Relaxed structures from a DFT study of atomic O adsorbed on Rh(211) precovered with 1.7 (Cp) per nm²

They can include metastable forms and reference structures, such as a clean host or a free molecule. Learned potentials proposed many of the starting structures, and made any amorphous part.

A slab (C15H15ORh120), relaxed in rev-vdW-DF2 with the first 60 atoms held:
151
Lattice="13.4753 0 0 -2.6951 13.2031 0 0 0 25" pbc="T T F"
Rh 6.738 0 6
Rh -0.27 1.32 6
Rh 6.199 2.641 6
Rh -0.808 3.961 6
Rh 5.66 5.281 6
Rh -1.347 6.601 6
Rh 5.121 7.922 6
Rh -1.887 9.242 6
Rh 4.582 10.562 6
Rh -2.426 11.883 6
Rh 2.156 0.44 6.778
Rh 8.624 1.76 6.778
Rh 1.617 3.081 6.778
Rh 8.085 4.401 6.778
Rh 1.078 5.721 6.778
Rh 7.546 7.042 6.778
Rh 0.539 8.362 6.778
Rh 7.007 9.682 6.778
Rh 0 11.002 6.778
Rh 6.468 12.323 6.778
Rh 11.05 0.88 7.556
Rh 4.043 2.2 7.556
Rh 10.511 3.521 7.556
Rh 3.504 4.841 7.556
Rh 9.972 6.161 7.556
Rh 2.965 7.482 7.556
Rh 9.433 8.802 7.556
Rh 2.426 10.122 7.556
Rh 8.894 11.443 7.556
Rh 1.887 12.763 7.556
Rh 0 0 8.334
Rh 6.468 1.32 8.334
Rh -0.539 2.641 8.334
Rh 5.929 3.961 8.334
Rh -1.078 5.281 8.334
Rh 5.39 6.601 8.334
Rh -1.617 7.922 8.334
Rh 4.851 9.242 8.334
Rh -2.156 10.562 8.334
Rh 4.312 11.883 8.334
Rh 8.894 0.44 9.112
Rh 1.887 1.76 9.112
Rh 8.355 3.081 9.112
Rh 1.347 4.401 9.112
Rh 7.816 5.721 9.112
Rh 0.808 7.042 9.112
Rh 7.277 8.362 9.112
Rh 0.27 9.682 9.112
Rh 6.738 11.002 9.112
Rh -0.269 12.323 9.112
Rh 4.312 0.88 9.89
Rh 10.78 2.2 9.89
Rh 3.773 3.521 9.89
Rh 10.241 4.841 9.89
Rh 3.234 6.161 9.89
Rh 9.702 7.482 9.89
Rh 2.695 8.802 9.89
Rh 9.163 10.122 9.89
Rh 2.156 11.443 9.89
Rh 8.624 12.763 9.89
Rh 6.726 -0.001 10.653
Rh 13.199 1.314 10.653
Rh 6.176 2.635 10.66
Rh 12.646 3.96 10.655
Rh 5.639 5.282 10.659
Rh 12.112 6.603 10.661
Rh 5.108 7.921 10.66
Rh 11.578 9.241 10.668
Rh 4.566 10.555 10.67
Rh 11.037 11.876 10.661
Rh 2.14 0.409 11.429
Rh 8.602 1.744 11.412
Rh 1.587 3.075 11.4
Rh 8.055 4.404 11.39
Rh 1.048 5.73 11.413
Rh 7.53 7.053 11.411
Rh 0.53 8.357 11.418
Rh 6.998 9.669 11.406
Rh -0.015 11.006 11.427
Rh 6.445 12.316 11.418
Rh 11.061 0.873 12.15
Rh 4.043 2.181 12.193
Rh 10.499 3.51 12.181
Rh 3.503 4.851 12.192
Rh 9.969 6.185 12.199
Rh 2.967 7.486 12.191
Rh 9.438 8.806 12.197
Rh 2.433 10.123 12.221
Rh 8.889 11.438 12.206
Rh 1.886 12.759 12.183
Rh 6.472 1.315 13.042
Rh 12.906 2.64 13.029
Rh 5.913 3.963 13.027
Rh 12.38 5.283 13.035
Rh 5.395 6.609 13.029
Rh -1.615 7.926 13.032
Rh 4.85 9.234 13.034
Rh 11.312 10.566 13.026
Rh 4.316 11.893 13.033
Rh 10.763 13.2 13.026
Rh 1.846 1.783 13.667
Rh 8.31 3.102 13.678
Rh 1.319 4.37 13.669
Rh 7.801 5.693 13.677
Rh 0.246 9.681 13.666
Rh 6.704 10.988 13.668
Rh 8.833 0.44 13.773
Rh 0.749 7.01 13.815
Rh 7.228 8.347 13.83
Rh -0.33 12.325 13.898
Rh 3.714 3.51 14.395
Rh 10.189 4.799 14.409
Rh 2.153 11.459 14.443
Rh 4.257 0.915 14.472
Rh 10.743 2.257 14.468
Rh 3.176 6.117 14.463
Rh 9.646 7.444 14.477
Rh 2.62 8.771 14.477
Rh 9.102 10.132 14.475
Rh 8.608 12.736 14.459
O 10.037 0.683 15.423
C 0.886 6.954 15.975
C 7.358 8.375 15.991
C -0.143 11.666 16.033
C -0.648 13.005 15.986
H 0.996 0.073 16.105
H -0.148 6.715 16.247
H -0.769 10.784 16.181
C 3.16 0.718 16.312
C 1.979 5.998 16.264
C 8.434 7.397 16.277
H 6.32 8.157 16.266
C 1.45 8.29 16.255
C 7.948 9.703 16.274
C 1.299 11.712 16.35
H 0.816 9.125 16.546
C 1.644 13.125 16.515
H 1.789 4.963 16.55
H 8.225 6.367 16.571
C 3.172 6.732 16.575
C 9.642 8.109 16.581
C 2.844 8.159 16.574
C 9.34 9.54 16.581
H 7.345 10.568 16.554
H 2.992 1.702 16.754
H 5.243 0.259 17.02
H 1.779 10.947 16.968
H 4.06 6.322 17.057
H 10.52 7.683 17.068
H 3.457 8.911 17.072
H 9.967 10.285 17.071

A slab (C15H15ORh120), relaxed in rev-vdW-DF2 with the first 60 atoms held:
151
Lattice="13.4753 0 0 -2.6951 13.2031 0 0 0 25" pbc="T T F"
Rh 6.738 0 6
Rh -0.27 1.32 6
Rh 6.199 2.641 6
Rh -0.808 3.961 6
Rh 5.66 5.281 6
Rh -1.347 6.601 6
Rh 5.121 7.922 6
Rh -1.887 9.242 6
Rh 4.582 10.562 6
Rh -2.426 11.883 6
Rh 2.156 0.44 6.778
Rh 8.624 1.76 6.778
Rh 1.617 3.081 6.778
Rh 8.085 4.401 6.778
Rh 1.078 5.721 6.778
Rh 7.546 7.042 6.778
Rh 0.539 8.362 6.778
Rh 7.007 9.682 6.778
Rh 0 11.002 6.778
Rh 6.468 12.323 6.778
Rh 11.05 0.88 7.556
Rh 4.043 2.2 7.556
Rh 10.511 3.521 7.556
Rh 3.504 4.841 7.556
Rh 9.972 6.161 7.556
Rh 2.965 7.482 7.556
Rh 9.433 8.802 7.556
Rh 2.426 10.122 7.556
Rh 8.894 11.443 7.556
Rh 1.887 12.763 7.556
Rh 0 0 8.334
Rh 6.468 1.32 8.334
Rh -0.539 2.641 8.334
Rh 5.929 3.961 8.334
Rh -1.078 5.281 8.334
Rh 5.39 6.601 8.334
Rh -1.617 7.922 8.334
Rh 4.851 9.242 8.334
Rh -2.156 10.562 8.334
Rh 4.312 11.883 8.334
Rh 8.894 0.44 9.112
Rh 1.887 1.76 9.112
Rh 8.355 3.081 9.112
Rh 1.347 4.401 9.112
Rh 7.816 5.721 9.112
Rh 0.808 7.042 9.112
Rh 7.277 8.362 9.112
Rh 0.27 9.682 9.112
Rh 6.738 11.002 9.112
Rh -0.269 12.323 9.112
Rh 4.312 0.88 9.89
Rh 10.78 2.2 9.89
Rh 3.773 3.521 9.89
Rh 10.241 4.841 9.89
Rh 3.234 6.161 9.89
Rh 9.702 7.482 9.89
Rh 2.695 8.802 9.89
Rh 9.163 10.122 9.89
Rh 2.156 11.443 9.89
Rh 8.624 12.763 9.89
Rh 13.202 1.318 10.653
Rh 6.184 2.639 10.657
Rh 12.649 3.953 10.657
Rh 5.638 5.28 10.66
Rh 12.106 6.603 10.66
Rh 5.104 7.92 10.658
Rh 11.577 9.243 10.661
Rh 4.567 10.558 10.667
Rh 11.036 11.878 10.67
Rh 4.024 13.199 10.661
Rh 2.133 0.442 11.435
Rh 8.602 1.741 11.415
Rh 1.597 3.055 11.428
Rh 8.061 4.406 11.388
Rh 1.046 5.714 11.398
Rh 7.517 7.051 11.416
Rh 0.522 8.373 11.406
Rh 6.998 9.67 11.406
Rh -0.011 11 11.418
Rh 6.45 12.318 11.412
Rh 11.063 0.874 12.15
Rh 4.044 2.195 12.184
Rh 10.5 3.509 12.183
Rh 3.502 4.823 12.192
Rh 9.965 6.182 12.198
Rh 2.966 7.495 12.193
Rh 9.434 8.804 12.192
Rh 2.431 10.13 12.194
Rh 8.892 11.438 12.21
Rh 1.884 12.761 12.217
Rh 13.455 -0.001 13.035
Rh 6.473 1.323 13.035
Rh 12.913 2.636 13.027
Rh 5.917 3.954 13.028
Rh 12.373 5.282 13.025
Rh 5.384 6.604 13.036
Rh 11.854 7.927 13.028
Rh 4.853 9.242 13.029
Rh 11.318 10.556 13.031
Rh 4.314 11.892 13.043
Rh 8.311 3.103 13.678
Rh 1.304 4.422 13.666
Rh 7.799 5.692 13.678
Rh 0.78 7.012 13.669
Rh 6.704 10.99 13.665
Rh -0.299 12.321 13.67
Rh 8.835 0.441 13.775
Rh 7.227 8.348 13.826
Rh 0.208 9.649 13.817
Rh 1.821 1.762 13.896
Rh 4.301 0.894 14.444
Rh 10.191 4.799 14.409
Rh 3.173 6.153 14.396
Rh 10.743 2.258 14.471
Rh 3.715 3.554 14.469
Rh 9.642 7.444 14.475
Rh 2.635 8.758 14.467
Rh 9.101 10.13 14.475
Rh 2.078 11.414 14.474
Rh 8.611 12.739 14.461
O 10.038 0.682 15.425
C 1.997 1.119 16.033
C 1.504 2.462 15.987
C 7.353 8.373 15.988
C 0.34 9.596 15.976
H 0.455 2.741 16.102
H 1.361 0.245 16.183
H -0.693 9.354 16.25
C 3.44 1.153 16.349
C 2.624 3.369 16.311
C 8.425 7.392 16.273
H 6.314 8.156 16.26
C 1.439 8.647 16.268
C 7.946 9.699 16.273
C 0.896 10.936 16.252
C 3.797 2.563 16.512
H 0.257 11.769 16.535
H 8.214 6.362 16.563
H 1.256 7.612 16.559
C 9.635 8.1 16.579
C 2.627 9.391 16.577
C 9.337 9.532 16.581
H 7.345 10.566 16.552
C 2.291 10.815 16.573
H 2.464 4.355 16.751
H 3.911 0.386 16.971
H 4.704 2.892 17.018
H 10.512 7.67 17.064
H 3.518 8.99 17.061
H 9.968 10.276 17.069
H 2.903 11.572 17.064

A slab (C15H15ORh120), relaxed in rev-vdW-DF2 with the first 60 atoms held:
151
Lattice="13.4753 0 0 -2.6951 13.2031 0 0 0 25" pbc="T T F"
Rh 6.738 0 6
Rh -0.27 1.32 6
Rh 6.199 2.641 6
Rh -0.808 3.961 6
Rh 5.66 5.281 6
Rh -1.347 6.601 6
Rh 5.121 7.922 6
Rh -1.887 9.242 6
Rh 4.582 10.562 6
Rh -2.426 11.883 6
Rh 2.156 0.44 6.778
Rh 8.624 1.76 6.778
Rh 1.617 3.081 6.778
Rh 8.085 4.401 6.778
Rh 1.078 5.721 6.778
Rh 7.546 7.042 6.778
Rh 0.539 8.362 6.778
Rh 7.007 9.682 6.778
Rh 0 11.002 6.778
Rh 6.468 12.323 6.778
Rh 11.05 0.88 7.556
Rh 4.043 2.2 7.556
Rh 10.511 3.521 7.556
Rh 3.504 4.841 7.556
Rh 9.972 6.161 7.556
Rh 2.965 7.482 7.556
Rh 9.433 8.802 7.556
Rh 2.426 10.122 7.556
Rh 8.894 11.443 7.556
Rh 1.887 12.763 7.556
Rh 0 0 8.334
Rh 6.468 1.32 8.334
Rh -0.539 2.641 8.334
Rh 5.929 3.961 8.334
Rh -1.078 5.281 8.334
Rh 5.39 6.601 8.334
Rh -1.617 7.922 8.334
Rh 4.851 9.242 8.334
Rh -2.156 10.562 8.334
Rh 4.312 11.883 8.334
Rh 8.894 0.44 9.112
Rh 1.887 1.76 9.112
Rh 8.355 3.081 9.112
Rh 1.347 4.401 9.112
Rh 7.816 5.721 9.112
Rh 0.808 7.042 9.112
Rh 7.277 8.362 9.112
Rh 0.27 9.682 9.112
Rh 6.738 11.002 9.112
Rh -0.269 12.323 9.112
Rh 4.312 0.88 9.89
Rh 10.78 2.2 9.89
Rh 3.773 3.521 9.89
Rh 10.241 4.841 9.89
Rh 3.234 6.161 9.89
Rh 9.702 7.482 9.89
Rh 2.695 8.802 9.89
Rh 9.163 10.122 9.89
Rh 2.156 11.443 9.89
Rh 8.624 12.763 9.89
Rh 5.638 5.271 10.644
Rh 5.111 7.922 10.644
Rh 13.195 1.315 10.662
Rh 6.181 2.631 10.662
Rh 12.645 3.957 10.673
Rh 12.107 6.599 10.688
Rh 11.569 9.242 10.674
Rh 4.561 10.569 10.655
Rh 11.037 11.88 10.661
Rh 4.03 13.2 10.66
Rh 2.146 0.421 11.411
Rh 8.612 1.746 11.414
Rh 1.601 3.073 11.391
Rh 8.061 4.38 11.401
Rh 1.037 5.712 11.397
Rh 7.515 7.037 11.398
Rh 0.497 8.364 11.402
Rh 6.973 9.686 11.399
Rh -0.024 11.002 11.418
Rh 6.454 12.334 11.412
Rh 11.057 0.881 12.191
Rh 4.047 2.18 12.194
Rh 10.53 3.506 12.204
Rh 3.494 4.854 12.183
Rh 9.975 6.154 12.168
Rh 2.943 7.488 12.159
Rh 9.442 8.809 12.18
Rh 2.425 10.124 12.206
Rh 8.895 11.462 12.195
Rh 1.888 12.756 12.19
Rh 0.009 0.007 13.043
Rh 6.465 1.305 13.024
Rh -0.529 2.632 13.022
Rh 5.913 3.955 13.021
Rh 5.364 6.598 13.001
Rh 4.825 9.25 12.999
Rh 11.313 10.581 13.036
Rh 4.321 11.887 13.028
Rh 12.394 5.237 13.249
Rh 11.836 7.948 13.24
Rh 1.872 1.777 13.68
Rh 8.295 3.083 13.683
Rh 1.385 4.395 13.691
Rh 7.732 5.718 13.686
Rh 0.769 7.025 13.695
Rh 7.221 8.357 13.696
Rh 0.303 9.675 13.677
Rh 6.715 10.964 13.675
Rh 8.831 0.425 13.827
Rh -0.316 12.321 13.835
Rh 3.738 3.537 14.405
Rh 10.077 4.851 14.416
Rh 9.551 7.442 14.422
Rh 9.086 10.09 14.405
Rh 4.253 0.892 14.472
Rh 10.704 2.188 14.463
Rh 3.254 6.12 14.518
Rh 2.708 8.812 14.511
Rh 2.123 11.422 14.465
Rh 8.558 12.722 14.469
C -0.905 5.484 15.477
C -0.257 6.822 15.475
C -1.376 7.8 15.473
H -0.337 4.613 15.822
O 3.183 7.512 15.79
H -1.201 8.827 15.812
C 8.973 0.448 15.989
C 11.185 5.654 15.975
C 10.891 7.108 15.975
C -0.153 12.338 16
H 0.585 6.991 16.172
H 7.935 0.234 16.269
C 3.132 0.463 16.282
C 9.57 1.774 16.267
C 0.928 11.364 16.278
H -1.188 12.118 16.285
C 7.349 12.669 16.274
C 11.258 0.173 16.571
C 4.528 0.303 16.576
H 2.529 1.324 16.573
C 10.964 1.605 16.565
H 8.967 2.636 16.555
H 0.733 10.332 16.575
H 7.137 11.64 16.567
C 2.137 12.077 16.575
H 10.834 5.031 16.813
H 10.323 7.549 16.809
H 11.605 2.344 17.048
H 3.02 11.647 17.048
H 5.163 1.051 17.051
H 9.441 12.949 17.056

A slab (C15H15ORh120), relaxed in rev-vdW-DF2 with the first 60 atoms held:
151
Lattice="13.4753 0 0 -2.6951 13.2031 0 0 0 25" pbc="T T F"
Rh 6.738 0 6
Rh -0.27 1.32 6
Rh 6.199 2.641 6
Rh -0.808 3.961 6
Rh 5.66 5.281 6
Rh -1.347 6.601 6
Rh 5.121 7.922 6
Rh -1.887 9.242 6
Rh 4.582 10.562 6
Rh -2.426 11.883 6
Rh 2.156 0.44 6.778
Rh 8.624 1.76 6.778
Rh 1.617 3.081 6.778
Rh 8.085 4.401 6.778
Rh 1.078 5.721 6.778
Rh 7.546 7.042 6.778
Rh 0.539 8.362 6.778
Rh 7.007 9.682 6.778
Rh 0 11.002 6.778
Rh 6.468 12.323 6.778
Rh 11.05 0.88 7.556
Rh 4.043 2.2 7.556
Rh 10.511 3.521 7.556
Rh 3.504 4.841 7.556
Rh 9.972 6.161 7.556
Rh 2.965 7.482 7.556
Rh 9.433 8.802 7.556
Rh 2.426 10.122 7.556
Rh 8.894 11.443 7.556
Rh 1.887 12.763 7.556
Rh 0 0 8.334
Rh 6.468 1.32 8.334
Rh -0.539 2.641 8.334
Rh 5.929 3.961 8.334
Rh -1.078 5.281 8.334
Rh 5.39 6.601 8.334
Rh -1.617 7.922 8.334
Rh 4.851 9.242 8.334
Rh -2.156 10.562 8.334
Rh 4.312 11.883 8.334
Rh 8.894 0.44 9.112
Rh 1.887 1.76 9.112
Rh 8.355 3.081 9.112
Rh 1.347 4.401 9.112
Rh 7.816 5.721 9.112
Rh 0.808 7.042 9.112
Rh 7.277 8.362 9.112
Rh 0.27 9.682 9.112
Rh 6.738 11.002 9.112
Rh -0.269 12.323 9.112
Rh 4.312 0.88 9.89
Rh 10.78 2.2 9.89
Rh 3.773 3.521 9.89
Rh 10.241 4.841 9.89
Rh 3.234 6.161 9.89
Rh 9.702 7.482 9.89
Rh 2.695 8.802 9.89
Rh 9.163 10.122 9.89
Rh 2.156 11.443 9.89
Rh 8.624 12.763 9.89
Rh 13.193 1.317 10.653
Rh 6.18 2.627 10.651
Rh 12.643 3.957 10.658
Rh 5.641 5.282 10.656
Rh 12.109 6.604 10.663
Rh 5.102 7.927 10.658
Rh 11.579 9.241 10.665
Rh 4.569 10.56 10.669
Rh 11.036 11.876 10.669
Rh 4.027 13.196 10.659
Rh 2.138 0.427 11.401
Rh 8.604 1.729 11.428
Rh 1.593 3.078 11.391
Rh 8.052 4.394 11.402
Rh 1.047 5.725 11.399
Rh 7.515 7.052 11.416
Rh 0.528 8.369 11.418
Rh 7 9.679 11.419
Rh -0.009 10.987 11.414
Rh 6.451 12.325 11.426
Rh 11.052 0.876 12.182
Rh 4.036 2.209 12.192
Rh 10.507 3.503 12.19
Rh 3.494 4.848 12.167
Rh 9.974 6.172 12.191
Rh 2.968 7.485 12.216
Rh 9.437 8.806 12.191
Rh 2.432 10.118 12.199
Rh 8.901 11.441 12.219
Rh 1.893 12.746 12.2
Rh 0 0.011 13.025
Rh 6.455 1.315 13.022
Rh 12.937 2.626 13.037
Rh 5.902 3.951 13.006
Rh 12.39 5.283 13.037
Rh 5.371 6.61 13.015
Rh -1.611 7.929 13.03
Rh 4.855 9.243 13.031
Rh -2.151 10.564 13.041
Rh 4.308 11.882 13.026
Rh 1.884 1.786 13.698
Rh 8.314 3.104 13.667
Rh 1.289 4.379 13.675
Rh 7.791 5.691 13.672
Rh 0.816 6.995 13.685
Rh 6.715 11.001 13.668
Rh -0.293 12.348 13.682
Rh 7.22 8.327 13.82
Rh 0.219 9.675 13.826
Rh 8.832 0.44 13.895
Rh 4.25 0.9 14.41
Rh 10.184 4.832 14.393
Rh 8.617 12.777 14.443
Rh 10.724 2.234 14.468
Rh 3.759 3.472 14.526
Rh 3.208 6.159 14.519
Rh 9.647 7.437 14.464
Rh 2.642 8.766 14.47
Rh 9.091 10.091 14.476
Rh 2.089 11.453 14.477
O 3.709 4.866 15.793
C 8.51 1.134 15.984
C 7.357 8.271 15.979
C 0.353 9.701 15.99
C 6.315 12.997 16.031
H 7.461 1.409 16.099
H 5.687 12.117 16.18
C 9.626 2.047 16.309
C 8.455 7.32 16.268
H 6.325 8.026 16.253
C 1.421 8.716 16.272
H -0.687 9.489 16.263
C 7.915 9.609 16.255
C 0.951 11.025 16.277
C 7.758 13.038 16.348
C 10.803 1.247 16.512
H 7.279 10.444 16.543
H 8.269 6.285 16.558
H 1.21 7.684 16.556
C 9.645 8.061 16.575
C 2.633 9.417 16.581
C 9.31 9.485 16.573
C 2.343 10.85 16.581
H 0.353 11.888 16.57
H 9.461 3.032 16.747
H 11.707 1.583 17.018
H 8.231 12.274 16.973
H 10.536 7.655 17.056
H 3.506 8.98 17.067
H 9.92 10.242 17.071
H 2.979 11.589 17.071
